Relaxed structures: F-43m AlP(110) on Fm-3m PbPo(110)

3 cells of AlP(110) on 2 of PbPo(110), with [1-1-2] along [001]; the film is strained by −0.9% and −0.9% in the plane and +0.6% along its normal. The learned potential PET-MAD placed the film on the substrate, for up to three pairs of terminations. DFT then relaxed up to 6 Å on each side of the interface, with the rest of the substrate held and the rest of the film rigid, and the same atoms of each slab alone.

The interface (30 Al, 30 P, 20 Pb and 20 Po atoms), relaxed in r2SCAN+rVV10:
100
Lattice="0 6.6342 0 -9.3822 0 0 0 0 56" pbc="T T F"
Po -7.02 0.151 7.279
Po -2.329 0.151 7.279
Pb -7.044 3.656 7.474
Pb -2.353 3.656 7.474
Pb -9.366 0.283 9.448
Pb -4.675 0.283 9.448
Po -4.7 3.598 9.573
Po -0.009 3.598 9.573
Po -7.037 0 12.005
Po -2.346 0 12.005
Pb -7.037 3.317 12.005
Pb -2.346 3.317 12.005
Pb -4.691 0 14.351
Pb 0 0 14.351
Po -4.691 3.317 14.351
Po 0 3.317 14.351
Po -7.037 0 16.697
Po -2.346 0 16.697
Pb -7.037 3.317 16.697
Pb -2.346 3.317 16.697
Pb -4.691 0 19.042
Pb 0 0 19.042
Po -4.691 3.317 19.042
Po 0 3.317 19.042
Po -7.037 0 21.388
Po -2.346 0 21.388
Pb -7.037 3.317 21.388
Pb -2.346 3.317 21.388
Pb -4.691 0 23.733
Pb 0 0 23.733
Po -4.691 3.317 23.733
Po 0 3.317 23.733
Pb -6.88 3.372 25.949
Po -7.071 6.553 25.994
Po -2.648 0.111 26.215
Pb -1.877 3.094 26.549
Pb -0.143 5.823 28.024
Po -4.272 3.923 28.399
Pb -4.792 0.723 28.599
Po -9.213 2.146 28.814
P -0.295 5.502 30.944
P -3.355 1.081 30.99
P -6.593 3.169 30.976
Al -1.008 1.098 31.108
Al -4.275 3.232 31.137
Al -7.465 5.202 31.503
Al -4.118 0.018 32.947
Al -1.036 4.444 32.94
P -6.48 0.019 33.016
Al -7.299 2.239 32.993
P -0.266 2.228 33.025
P -3.38 4.43 32.958
P -3.393 1.105 34.928
Al -1.042 1.114 34.949
P -6.505 3.313 34.949
Al -4.15 3.336 34.926
P -0.26 5.526 34.918
Al -7.284 5.534 34.96
P -6.512 0.007 36.884
Al -4.16 0.016 36.884
Al -7.288 2.228 36.884
P -0.258 2.218 36.884
P -3.385 4.43 36.884
Al -1.033 4.439 36.884
P -3.385 1.113 38.828
Al -1.033 1.122 38.828
P -6.512 3.324 38.828
Al -4.16 3.334 38.828
Al -7.288 5.545 38.828
P -0.258 5.535 38.828
P -6.512 0.007 40.772
Al -4.16 0.016 40.772
Al -7.288 2.228 40.772
P -0.258 2.218 40.772
P -3.385 4.43 40.772
Al -1.033 4.439 40.772
P -3.385 1.113 42.716
Al -1.033 1.122 42.716
P -6.512 3.324 42.716
Al -4.16 3.334 42.716
Al -7.288 5.545 42.716
P -0.258 5.535 42.716
Al -4.168 0.007 44.633
Al -7.295 2.218 44.633
Al -1.04 4.43 44.633
P -0.271 2.201 44.676
P -3.398 4.413 44.676
P -6.526 6.624 44.676
P -3.384 1.114 46.58
P -6.512 3.326 46.58
P -0.257 5.537 46.58
Al -1.029 1.126 46.682
Al -4.156 3.338 46.682
Al -7.284 5.549 46.682
Al -7.527 1.897 48.11
Al -1.272 4.108 48.11
Al -4.399 6.319 48.11
P -0.348 2.097 48.727
P -3.475 4.309 48.727
P -6.603 6.52 48.727

The strained slab of F-43m AlP(110) alone (30 Al and 30 P atoms), relaxed in r2SCAN+rVV10:
60
Lattice="0 6.6342 0 -9.3822 0 0 0 0 32" pbc="T T F"
P -3.462 0.978 7.06
P -6.589 3.19 7.06
P -0.335 5.401 7.06
Al -1.251 0.788 7.674
Al -4.378 2.999 7.674
Al -7.506 5.211 7.674
Al -4.143 0.014 9.105
Al -7.27 2.225 9.105
Al -1.015 4.437 9.105
P -6.498 0 9.21
P -0.243 2.211 9.21
P -3.371 4.423 9.21
P -3.389 1.079 11.115
P -6.516 3.291 11.115
P -0.262 5.503 11.115
Al -1.029 1.1 11.158
Al -4.156 3.311 11.158
Al -7.284 5.523 11.159
Al -4.149 0.005 13.083
Al -7.277 2.216 13.083
P -0.246 2.207 13.082
P -3.373 4.418 13.082
Al -1.022 4.428 13.083
P -6.501 6.63 13.082
P -3.373 1.101 15.027
Al -1.022 1.111 15.027
P -6.501 3.312 15.027
Al -4.149 3.322 15.027
Al -7.277 5.534 15.027
P -0.246 5.524 15.027
Al -4.149 0.005 16.971
Al -7.277 2.216 16.971
P -0.246 2.207 16.971
P -3.373 4.418 16.971
Al -1.022 4.428 16.971
P -6.501 6.63 16.971
P -3.373 1.101 18.915
Al -1.022 1.111 18.915
P -6.501 3.312 18.915
Al -4.149 3.322 18.915
Al -7.277 5.534 18.915
P -0.246 5.524 18.915
Al -7.284 2.207 20.832
Al -1.029 4.418 20.832
Al -4.157 6.63 20.832
P -0.26 2.19 20.875
P -3.387 4.401 20.875
P -6.514 6.613 20.875
P -3.373 1.103 22.779
P -6.5 3.314 22.779
P -0.246 5.526 22.779
Al -1.018 1.115 22.881
Al -4.145 3.326 22.881
Al -7.272 5.538 22.881
Al -7.515 1.885 24.309
Al -1.26 4.097 24.309
Al -4.388 6.308 24.309
P -0.336 2.086 24.926
P -3.464 4.297 24.926
P -6.591 6.508 24.926
